Relaxed structures: Fd-3m Si(110) on Cmc21 Zn2PN3(100)

4 cells of Si(110) on 3 of Zn2PN3(100), with [001] along [010]; the film is strained by +0.1% and −3.9% in the plane and +0.9% along its normal. The learned potential PET-MAD placed the film on the substrate, for up to three pairs of terminations. DFT then relaxed up to 6 Å on each side of the interface, with the rest of the substrate held and the rest of the film rigid, and the same atoms of each slab alone.

The interface (H8N72P24Si96Zn48), relaxed in r2SCAN+rVV10:
248
Lattice="0 5.4378 0 -14.7597 0 0 0 0 56" pbc="T T F"
N -12.772 1.644 7.429
N -7.852 1.644 7.429
N -2.932 1.644 7.429
N -10.313 3.795 7.43
N -5.393 3.795 7.43
N -0.473 3.795 7.43
Zn -14.667 1.952 7.515
Zn -9.748 1.952 7.515
Zn -4.828 1.952 7.515
Zn -12.206 3.486 7.517
Zn -7.286 3.486 7.517
Zn -2.366 3.486 7.517
N -10.65 0.652 8.798
N -5.73 0.652 8.798
N -0.811 0.652 8.798
P -12.366 0.882 8.78
P -7.446 0.882 8.78
P -2.526 0.882 8.78
P -9.906 4.558 8.78
P -4.986 4.558 8.78
P -0.066 4.558 8.78
N -13.11 4.788 8.8
N -8.19 4.788 8.8
N -3.27 4.788 8.8
N -12.762 1.648 10.157
N -7.843 1.648 10.157
N -2.923 1.648 10.157
N -10.303 3.79 10.157
N -5.383 3.79 10.157
N -0.463 3.79 10.157
Zn -14.755 1.855 10.381
Zn -9.835 1.855 10.381
Zn -4.915 1.855 10.381
Zn -12.294 3.583 10.38
Zn -7.375 3.583 10.38
Zn -2.455 3.583 10.38
Zn -12.303 0.866 11.93
Zn -7.383 0.866 11.93
Zn -2.463 0.866 11.93
Zn -9.845 4.571 11.93
Zn -4.925 4.571 11.93
Zn -0.005 4.571 11.93
N -10.309 1.066 12.134
N -5.39 1.066 12.134
N -0.47 1.066 12.134
N -12.77 4.371 12.134
N -7.85 4.371 12.134
N -2.93 4.371 12.134
P -9.902 1.851 13.478
P -4.982 1.851 13.478
P -0.062 1.851 13.478
N -13.121 2.075 13.478
N -8.201 2.075 13.478
N -3.281 2.075 13.478
N -10.661 3.363 13.478
N -5.741 3.363 13.478
N -0.821 3.363 13.478
P -12.362 3.587 13.478
P -7.442 3.587 13.478
P -2.522 3.587 13.478
N -10.309 1.066 14.822
N -5.39 1.066 14.822
N -0.47 1.066 14.822
N -12.77 4.371 14.822
N -7.85 4.371 14.822
N -2.93 4.371 14.822
Zn -12.3 0.866 15.012
Zn -7.38 0.866 15.012
Zn -2.46 0.866 15.012
Zn -9.84 4.572 15.012
Zn -4.92 4.572 15.012
Zn -0.001 4.572 15.012
Zn -9.84 1.853 16.599
Zn -4.92 1.853 16.599
Zn -0.001 1.853 16.599
Zn -12.3 3.584 16.599
Zn -7.38 3.584 16.599
Zn -2.46 3.584 16.599
N -12.77 1.653 16.789
N -7.85 1.653 16.789
N -2.93 1.653 16.789
N -10.309 3.785 16.789
N -5.39 3.785 16.789
N -0.47 3.785 16.789
N -10.661 0.644 18.132
N -5.741 0.644 18.132
N -0.821 0.644 18.132
P -12.362 0.868 18.132
P -7.442 0.868 18.132
P -2.522 0.868 18.132
P -9.902 4.57 18.132
P -4.982 4.57 18.132
P -0.062 4.57 18.132
N -13.121 4.794 18.132
N -8.201 4.794 18.132
N -3.281 4.794 18.132
N -12.719 1.661 19.492
N -7.87 1.656 19.484
N -2.959 1.651 19.462
N -10.318 3.775 19.484
N -5.424 3.792 19.483
N -0.436 3.776 19.467
Zn -14.721 1.867 19.581
Zn -2.421 3.545 19.571
Zn -9.873 1.827 19.699
Zn -4.92 1.866 19.722
Zn -12.326 3.616 19.733
Zn -7.394 3.595 19.688
Zn -7.363 0.874 21.229
Zn -2.458 0.851 21.23
N -2.962 4.357 21.235
Zn -9.841 4.529 21.248
Zn -12.293 0.885 21.309
N -0.456 1.052 21.256
Zn -14.747 4.568 21.265
Zn -4.921 4.6 21.261
N -10.283 0.995 21.535
N -7.863 4.405 21.517
N -5.419 1.075 21.552
N -12.75 4.418 21.582
P -0.073 1.803 22.633
N -0.859 3.301 22.623
P -2.538 3.649 22.615
N -13.126 2.081 22.743
N -3.323 2.143 22.745
P -9.85 1.832 22.828
P -4.986 1.942 22.849
N -8.152 2.071 22.779
N -10.607 3.306 22.753
N -5.755 3.426 22.82
P -7.414 3.583 22.817
P -12.327 3.524 22.856
N -2.795 4.614 23.827
N -0.394 0.883 23.864
Zn -7.458 0.773 24.207
N -7.931 4.298 24.248
N -10.098 1.131 24.289
Zn -2.346 1.06 24.331
N -5.47 1.185 24.285
N -12.378 4.278 24.336
Zn -10.115 4.607 24.284
Zn -0.747 4.436 24.415
Zn -13.282 0.609 24.605
Zn -4.578 4.819 24.579
Si -9.955 2.115 25.784
Si -7.886 3.288 25.788
Si -5.868 1.979 25.937
Si -11.922 3.517 25.938
Si -13.503 1.95 26.428
Si -2.485 2.073 26.363
Si -0.56 3.36 26.389
Si -4.273 3.515 26.427
Si -9.832 0.762 27.833
Si -8 4.688 27.82
Si -6.173 0.677 27.921
Si -11.659 4.782 27.941
Si -2.466 0.693 28.2
Si -0.596 4.767 28.204
Si -13.489 0.681 28.302
Si -4.338 4.787 28.298
Si -9.805 1.993 29.915
Si -6.216 2.005 29.93
Si -11.61 3.45 29.936
Si -8.017 3.467 29.912
Si -2.456 2.042 30.069
Si -13.479 2.094 30.103
Si -4.348 3.365 30.097
Si -0.609 3.418 30.072
Si -13.525 0.709 31.948
Si -9.835 0.709 31.948
Si -6.145 0.709 31.948
Si -2.455 0.709 31.948
Si -11.68 4.75 31.948
Si -7.99 4.75 31.948
Si -4.3 4.75 31.948
Si -0.61 4.75 31.948
Si -13.525 2.03 33.884
Si -9.835 2.03 33.884
Si -6.145 2.03 33.884
Si -2.455 2.03 33.884
Si -11.68 3.428 33.884
Si -7.99 3.428 33.884
Si -4.3 3.428 33.884
Si -0.61 3.428 33.884
Si -13.525 0.709 35.821
Si -9.835 0.709 35.821
Si -6.145 0.709 35.821
Si -2.455 0.709 35.821
Si -11.68 4.75 35.821
Si -7.99 4.75 35.821
Si -4.3 4.75 35.821
Si -0.61 4.75 35.821
Si -13.525 2.03 37.757
Si -9.835 2.03 37.757
Si -6.145 2.03 37.757
Si -2.455 2.03 37.757
Si -11.68 3.428 37.757
Si -7.99 3.428 37.757
Si -4.3 3.428 37.757
Si -0.61 3.428 37.757
Si -13.525 0.709 39.694
Si -9.835 0.709 39.694
Si -6.145 0.709 39.694
Si -2.455 0.709 39.694
Si -11.68 4.75 39.694
Si -7.99 4.75 39.694
Si -4.3 4.75 39.694
Si -0.61 4.75 39.694
Si -13.525 2.03 41.631
Si -9.835 2.03 41.631
Si -6.145 2.03 41.631
Si -2.455 2.03 41.631
Si -11.68 3.428 41.631
Si -7.99 3.428 41.631
Si -4.3 3.428 41.631
Si -0.61 3.428 41.631
Si -13.522 0.709 43.56
Si -9.832 0.709 43.56
Si -6.142 0.709 43.56
Si -2.452 0.709 43.56
Si -11.678 4.755 43.558
Si -7.988 4.755 43.558
Si -4.298 4.755 43.558
Si -0.608 4.755 43.558
Si -13.521 2.036 45.488
Si -9.831 2.036 45.488
Si -6.141 2.036 45.488
Si -2.451 2.036 45.488
Si -11.675 3.434 45.489
Si -7.985 3.434 45.489
Si -4.295 3.434 45.489
Si -0.605 3.434 45.489
Si -13.519 0.709 47.41
Si -9.829 0.709 47.41
Si -6.139 0.709 47.41
Si -2.449 0.709 47.41
Si -11.675 4.767 47.41
Si -7.985 4.767 47.41
Si -4.295 4.767 47.41
Si -0.605 4.767 47.41
H -13.519 1.591 48.615
H -9.829 1.591 48.615
H -6.139 1.591 48.615
H -2.449 1.591 48.615
H -11.67 3.882 48.614
H -7.98 3.882 48.614
H -4.29 3.882 48.614
H -0.6 3.882 48.614

The strained slab of Fd-3m Si(110) alone (H8Si96), relaxed in r2SCAN+rVV10:
104
Lattice="0 5.4378 0 -14.7597 0 0 0 0 35.84" pbc="T T F"
Si -11.687 3.637 6.547
Si -7.996 3.637 6.547
Si -4.306 3.638 6.546
Si -0.617 3.638 6.546
Si -13.532 2.482 7.315
Si -9.841 2.482 7.316
Si -6.151 2.482 7.315
Si -2.462 2.482 7.315
Si -11.686 4.711 8.679
Si -7.996 4.711 8.679
Si -4.306 4.711 8.678
Si -0.617 4.711 8.678
Si -13.531 0.679 8.762
Si -9.841 0.679 8.763
Si -6.151 0.679 8.762
Si -2.461 0.68 8.762
Si -13.531 2.029 10.7
Si -9.841 2.029 10.7
Si -6.151 2.029 10.7
Si -2.461 2.029 10.7
Si -11.686 3.437 10.667
Si -7.996 3.437 10.667
Si -4.306 3.437 10.667
Si -0.616 3.437 10.666
Si -13.531 0.698 12.629
Si -9.841 0.698 12.629
Si -6.151 0.698 12.629
Si -2.462 0.698 12.629
Si -11.686 4.739 12.629
Si -7.996 4.739 12.629
Si -4.306 4.739 12.629
Si -0.616 4.739 12.629
Si -13.531 2.02 14.565
Si -9.841 2.02 14.565
Si -6.151 2.02 14.565
Si -2.461 2.02 14.565
Si -11.686 3.417 14.565
Si -7.996 3.417 14.565
Si -4.306 3.417 14.565
Si -0.617 3.417 14.565
Si -13.531 0.698 16.502
Si -9.841 0.698 16.502
Si -6.151 0.698 16.502
Si -2.462 0.698 16.502
Si -11.686 4.739 16.502
Si -7.996 4.739 16.502
Si -4.306 4.739 16.502
Si -0.616 4.739 16.502
Si -13.531 2.02 18.439
Si -9.841 2.02 18.439
Si -6.151 2.02 18.439
Si -2.461 2.02 18.439
Si -11.686 3.417 18.439
Si -7.996 3.417 18.439
Si -4.306 3.417 18.439
Si -0.617 3.417 18.439
Si -13.531 0.698 20.375
Si -9.841 0.698 20.375
Si -6.151 0.698 20.375
Si -2.462 0.698 20.375
Si -11.686 4.739 20.375
Si -7.996 4.739 20.375
Si -4.306 4.739 20.375
Si -0.616 4.739 20.375
Si -13.531 2.02 22.312
Si -9.841 2.02 22.312
Si -6.151 2.02 22.312
Si -2.461 2.02 22.312
Si -11.686 3.417 22.312
Si -7.996 3.417 22.312
Si -4.306 3.417 22.312
Si -0.617 3.417 22.312
Si -13.528 0.698 24.241
Si -9.838 0.698 24.241
Si -6.148 0.698 24.241
Si -2.458 0.698 24.241
Si -11.684 4.744 24.239
Si -7.994 4.744 24.239
Si -4.304 4.744 24.239
Si -0.614 4.744 24.239
Si -13.527 2.026 26.169
Si -9.837 2.026 26.169
Si -6.147 2.026 26.169
Si -2.457 2.026 26.169
Si -11.681 3.423 26.171
Si -7.991 3.423 26.171
Si -4.301 3.423 26.171
Si -0.611 3.423 26.171
Si -13.525 0.698 28.091
Si -9.835 0.698 28.091
Si -6.145 0.698 28.091
Si -2.455 0.698 28.091
Si -11.681 4.756 28.091
Si -7.991 4.756 28.091
Si -4.301 4.756 28.091
Si -0.611 4.756 28.091
H -13.525 1.58 29.296
H -9.835 1.58 29.296
H -6.145 1.58 29.296
H -2.455 1.58 29.296
H -11.676 3.872 29.295
H -7.986 3.872 29.295
H -4.296 3.872 29.295
H -0.606 3.872 29.295
